Relaxed structures: amorphous Co41B24Al20Fe15

A learned potential made each cell by melting and quenching, and DFT then relaxed it at 0 K.

A cell of the glass, with its volume free (Al20B24Co40Fe15), relaxed in r2SCAN:
99
Lattice="10.0168 0 0 0 10.0168 0 0 0 10.0168" pbc="T T T"
Co 2.302 7.977 0.102
B 4.121 7.346 0.153
B 2.563 9.96 0.227
B 2.88 3.199 0.422
B 0.008 4.781 0.356
Al 4.979 5.366 0.383
Fe 7.85 2.667 0.485
Fe 2.29 5.299 0.491
B 8.122 4.776 0.597
B 4.327 0.836 0.709
Co 4.834 2.788 0.838
Co 8.182 8.58 0.913
Co 6.328 0.394 1.107
Al 0.217 6.89 1.26
Fe 5.761 7.847 1.283
Co 8.981 0.863 1.612
Co 2.613 1.448 1.629
Al 0.891 3.152 1.606
Co 0.923 9.33 1.621
Fe 6.539 4.103 2.018
Fe 7.54 6.38 2.039
Co 3.634 6.611 2.031
Co 9.117 4.562 2.241
Al 3.682 9.122 2.199
Al 3.585 4.059 2.42
B 0.791 1.156 2.506
B 5.424 5.751 2.534
B 7.087 8.334 2.799
Al 4.63 1.676 2.892
Fe 7.228 1.873 2.929
Co 1.386 5.231 2.944
B 7.841 9.865 3.033
Fe 9.21 8.264 3.106
B 9.5 6.162 3.289
Al 1.739 7.551 3.366
B 7.904 3.67 3.549
Co 5.863 9.766 3.568
Co 5.63 7.242 3.721
Co 1.887 9.868 3.732
Co 9.815 2.834 3.825
Co 9.535 0.529 3.966
Al 2.089 2.199 3.985
Al 3.612 5.794 4.277
Al 6.148 4.662 4.607
Co 3.723 8.2 4.584
B 7.589 0.639 4.716
Co 4 3.298 4.74
Co 8.787 4.86 4.837
Al 7.642 6.973 4.775
B 0.437 8.996 4.854
Co 0.018 6.96 4.999
Al 3.615 0.414 5.206
Al 5.729 1.772 5.191
Al 1.349 4.481 5.18
Co 7.848 2.675 5.348
B 2.061 8.889 5.59
Al 5.94 8.919 5.721
Co 8.589 9.086 5.672
B 9.072 1.207 5.808
Co 1.186 0.813 5.945
Fe 5.2 6.604 6.174
Fe 2.316 6.804 6.245
Co 3.867 4.804 6.455
B 8.23 4.132 6.685
B 8.767 7.353 6.674
Al 2.989 2.446 6.844
Co 0.043 2.972 6.794
Fe 7.112 0.647 6.928
Fe 9.772 5.625 6.893
Co 0.561 8.315 6.915
Fe 5.813 3.49 6.972
Co 7.299 5.854 7.078
Co 3.959 8.383 7.144
Co 4.704 0.667 7.291
Co 9.569 0.493 7.635
Al 1.904 4.758 7.678
Fe 7.856 2.516 7.922
B 1.218 1.65 8.007
B 5.241 5.36 7.959
Co 7.874 8.571 7.997
B 5.848 9.147 7.984
Co 2.201 9.8 8.048
B 2.006 7.733 8.19
Co 3.441 6.368 8.517
Co 3.968 3.851 8.748
Co 9.043 4.385 8.729
Co 5.707 7.206 8.715
B 9.641 2.256 8.824
Al 5.786 1.716 9.046
Co 0.701 6.29 8.992
Co 6.612 4.291 9.143
Co 3.172 1.622 9.205
Co 1.241 3.372 9.278
Al 0.082 8.741 9.293
Al 8.005 6.609 9.388
Fe 8.136 0.527 9.454
Fe 4.444 9.281 9.495
B 6.59 8.907 9.639
Co 0.772 1.022 9.929

A cell of the glass, with its volume free (Al20B24Co42Fe15), relaxed in r2SCAN:
101
Lattice="10.0964 0 0 0 10.0964 0 0 0 10.0964" pbc="T T T"
Fe 8.129 3.189 0.12
Fe 3.269 3.447 0.07
Co 0.324 7.258 0.051
Co 5.408 8.976 0.052
Co 0.174 1.544 0.313
Al 9.492 5.184 0.672
Al 6.752 5.453 1.136
Al 2.292 5.734 1.147
Fe 2.222 0.744 1.184
Co 2.174 8.352 1.196
Fe 8.301 1.093 1.376
Fe 4.435 7.062 1.433
B 8.019 9.021 1.351
Co 6.175 2.773 1.52
Co 1.376 3.272 1.744
Co 4.596 4.491 1.69
Co 10.063 9.281 1.663
B 9.419 2.917 1.791
Co 4.052 9.444 1.983
B 0.682 7.385 2.082
Co 6.444 8.033 2.11
Al 6.109 0.395 2.17
Al 3.802 2.312 2.318
Co 8.662 7.158 2.27
Co 8.182 4.266 2.539
Co 0.41 5.594 2.938
Al 0.329 1.217 2.957
B 4.011 5.828 3.026
Co 2.46 7.055 3.146
B 6.202 3.854 3.163
Fe 7.74 2.153 3.448
Co 2.595 4.443 3.351
Co 5.963 5.88 3.445
Fe 8.383 9.75 3.351
Al 2.242 9.467 3.61
B 4.294 0.411 3.672
Al 4.656 8.075 3.928
Fe 0.063 7.805 4.038
Co 5.413 1.989 4.092
Al 0.22 3.571 4.147
Co 2.529 1.762 4.237
Al 8.578 5.61 4.375
B 1.804 5.806 4.59
Al 7.344 7.834 4.557
Al 4.366 3.858 4.939
Fe 6.573 0.05 5.017
Co 3.829 6.072 5.008
Co 0.402 9.987 5.024
Co 6.764 4.046 5.077
B 5.841 6.098 5.346
Co 8.735 1.644 5.412
Co 1.945 7.754 5.449
B 8.618 9.656 5.43
Co 4.058 9.826 5.513
B 6.758 2.049 5.668
Co 2.135 3.975 5.753
Co 0.348 5.864 5.849
Al 0.874 2.038 6.225
Co 9.02 3.965 6.347
Co 7.518 6.216 6.403
Fe 9.617 8.032 6.387
Al 3.451 1.731 6.476
Al 3.961 7.701 6.718
B 5.507 9.243 6.743
B 5.819 3.16 6.79
Al 1.929 9.662 6.849
Fe 7.496 8.99 6.995
B 7.113 4.373 7.145
Fe 5.247 5.261 7.083
Co 5.696 1.149 7.199
B 0.752 4.437 7.179
Al 2.755 5.559 7.323
Fe 9.602 0.389 7.496
Co 7.651 2.421 7.634
B 1.941 3.38 7.922
Co 3.98 3.407 7.892
Co 1.276 7.401 7.853
B 7.927 7.277 7.994
B 7.597 0.485 8.145
Co 5.879 7.602 8.122
Fe 9.504 5.879 8.183
Co 3.992 9.614 8.161
Fe 9.959 2.983 8.407
B 8.294 4.16 8.413
B 6.077 9.671 8.445
B 9.405 8.1 8.509
Co 2.106 1.474 8.561
Co 7.023 5.583 8.838
B 8.644 1.458 9.185
Al 5.901 3.431 9.228
Co 1.402 4.95 9.225
Co 3.121 7.452 9.258
Al 1.135 9.455 9.402
Co 4.459 5.554 9.48
Co 6.668 1.1 9.736
B 1.37 2.937 9.737
Co 8.786 9.605 9.683
Al 4.329 1.252 9.767
B 5.855 7.041 10.024
Co 7.882 7.455 10.053
B 3.44 9.306 10.082

A cell of the glass, with its volume free (Al20B24Co40Fe15), relaxed in r2SCAN:
99
Lattice="10.0335 0 0 0 10.0335 0 0 0 10.0335" pbc="T T T"
Co 6.787 6.783 0.147
B 9.844 2.264 0.208
Co 4.363 8.6 0.23
Co 7.968 3.263 0.344
Al 4.518 5.972 0.308
Co 9.003 8.776 0.395
B 6.074 2.665 0.568
Al 5.248 0.688 0.844
Al 7.953 0.916 1.071
Fe 0.613 6.815 1.05
Co 2.775 0.48 1.43
Co 4.391 3.509 1.352
Co 8.716 5.343 1.371
Co 6.654 8.817 1.414
Co 0.262 0.77 1.461
Fe 1.848 2.824 1.535
Fe 2.46 5.265 1.516
Al 6.464 4.673 1.63
B 8.304 7.404 1.583
B 5.147 7.629 1.801
B 0.582 4.774 1.932
Co 2.948 7.628 1.86
Fe 9.408 2.974 2.177
Fe 0.728 8.749 2.516
B 6.554 0.233 2.729
Co 6.774 2.412 2.7
Co 4.631 9.397 2.707
Fe 6.752 6.844 2.918
Al 4.012 1.919 3.025
B 3.3 4.06 3.037
Co 8.408 9.161 2.967
Al 4.299 6.044 3.087
B 9.15 1.05 3.195
Co 9.197 6.766 3.241
B 2.701 9.259 3.2
B 9.56 4.778 3.329
Al 1.355 1.261 3.671
Co 5.291 4.056 3.741
Co 1.432 4.027 3.763
Fe 1.602 6.604 3.779
B 5.444 0.636 4.037
Fe 7.627 4.793 3.966
Co 3.669 7.859 4.44
B 9.644 8.216 4.383
Fe 7.373 0.829 4.515
Co 9.147 2.699 4.521
Al 6.126 8.691 4.596
Co 3.538 0.31 4.784
B 7.068 2.936 4.753
Co 1.515 8.894 4.796
Co 9.595 0.099 4.921
Co 5.753 6.339 5.082
Co 9.949 5.502 5.181
Al 2.973 2.883 5.305
Co 3.526 5.334 5.339
Co 5.314 2.054 5.362
Al 7.957 6.91 5.491
B 0.576 3.57 5.598
B 1.651 4.886 5.855
Al 5.766 4.255 6.067
B 4.283 8.94 6.094
B 4.292 7.159 6.16
Co 9.922 7.86 6.322
B 2.641 9.414 6.294
Al 8.526 4.21 6.449
Fe 2.139 7.118 6.524
Al 0.078 1.648 6.601
Co 7.504 2.069 6.593
Al 8.083 9.614 6.741
Co 5.879 8.164 7.002
Al 5.521 0.485 7.137
Fe 2.895 1.278 7.35
Co 4.024 3.559 7.324
B 2.627 5.046 7.271
Co 1.47 3.389 7.427
Fe 1.046 9.575 7.451
B 5.747 2.607 7.615
Fe 0.335 5.508 7.663
Al 6.606 6.036 7.742
Co 4.274 6.053 7.758
Fe 3.481 8.648 8.034
Co 8.272 7.6 8.083
B 7.377 3.421 8.158
Co 9.248 2.815 8.433
Co 0.372 7.636 8.689
B 5.198 7.553 8.81
Co 9.28 0.493 8.9
Co 8.353 5.092 8.945
Co 6.89 1.616 8.993
Al 6.822 9.198 9.115
Co 4.401 1.987 9.169
Fe 5.751 4.149 9.156
Al 2.327 6.543 9.203
Co 1.537 1.623 9.291
B 3.393 0.302 9.375
Al 2.937 3.89 9.408
B 8.84 6.812 9.911
Co 0.504 4.211 9.958
Al 1.529 9.143 10.027

A cell of the glass, with its volume free (Al20B24Co42Fe15), relaxed in r2SCAN:
101
Lattice="10.0902 0 0 0 10.0902 0 0 0 10.0902" pbc="T T T"
Co 3.422 7.592 0.007
Co 4.9 4.802 0.128
Fe 2.518 5.321 0.107
Al 5.646 7.058 0.182
Co 1.558 3.012 0.299
Al 1.138 8.831 0.254
B 6.946 5.151 0.376
Co 5.022 9.592 0.551
Co 9.214 2.461 0.802
B 8.524 5.895 0.881
Al 2.981 0.824 1.135
Al 7.334 8.866 1.058
Fe 7.043 1.225 1.245
Co 0.203 4.997 1.268
Co 9.391 7.612 1.397
Fe 3.376 3.323 1.721
Co 8.01 4.136 1.799
Co 1.716 6.978 1.765
Fe 0.794 1.33 1.926
Al 5.793 3.334 1.937
B 1.957 4.83 2.041
Co 7.026 6.585 2.049
Al 4.043 5.741 2.198
Al 3.869 8.458 2.219
Co 9.257 9.881 2.241
Co 4.756 1.252 2.54
B 5.761 9.702 2.452
B 8.18 8.146 3.019
Fe 0.515 3.453 3.122
B 6.298 8.169 3.121
Al 8.252 2.252 3.284
Al 9.052 5.802 3.289
Fe 2.126 9.802 3.4
B 2.646 4.215 3.47
Al 0.346 8.098 3.558
Al 6.697 4.894 3.839
Co 1.341 5.709 3.812
Co 7.289 9.95 3.753
Al 2.832 1.98 3.856
Co 5.014 6.8 4.018
Fe 4.51 3.857 4.208
Fe 2.743 7.555 4.153
Al 0.123 0.781 4.317
Co 4.84 9.246 4.384
Co 7.385 7.198 4.545
B 3.388 5.531 4.694
Al 5.622 1.415 4.79
B 0.095 4.877 5.162
B 2.999 9.526 5.264
Co 2.001 3.878 5.374
Co 9.785 2.895 5.454
Co 7.959 1.541 5.617
Co 9.786 6.804 5.618
Al 8.747 9.046 5.56
Co 8.15 5.072 5.83
B 5.816 7.89 5.771
Co 1.108 8.797 5.76
Co 1.908 1.113 5.916
Fe 6.234 3.575 5.936
Fe 5.554 5.812 6.113
Co 3.931 2.548 6.176
Co 3.83 7.809 6.227
B 3.811 4.575 6.275
Fe 1.904 6.154 6.254
Co 6.611 9.651 6.35
B 0.008 1.263 6.614
Co 4.279 0.147 6.726
B 1.201 2.767 6.879
Co 7.597 7.281 6.865
B 2.49 9.458 7.069
Fe 0.146 4.698 7.265
Al 8.09 3.305 7.515
Al 6.032 1.638 7.57
Co 8.556 0.582 7.653
B 8.652 5.886 7.762
Co 2.423 4.023 7.935
Al 9.722 8.165 7.901
Co 0.863 0.115 8.001
Fe 4.904 3.764 8.006
B 7.63 8.894 7.994
Al 3.973 6.149 8.142
Co 1.971 7.773 8.091
Co 5.695 8.067 8.094
B 3.813 8.555 8.09
Al 2.899 1.784 8.204
Fe 6.584 5.43 8.303
B 1.637 5.829 8.311
Fe 0.067 2.425 8.628
B 4.87 10.006 8.666
Co 6.774 0.087 9.173
Co 2.956 9.891 9.164
B 8.077 1.653 9.292
B 0.719 4.523 9.275
Co 8.761 4.659 9.416
Co 7.932 7.217 9.388
Co 0.257 6.514 9.525
B 3.5 3.459 9.638
Co 6.856 3.162 9.745
B 1.151 0.97 9.838
Co 9.255 0.137 9.964
Co 4.84 1.916 9.976
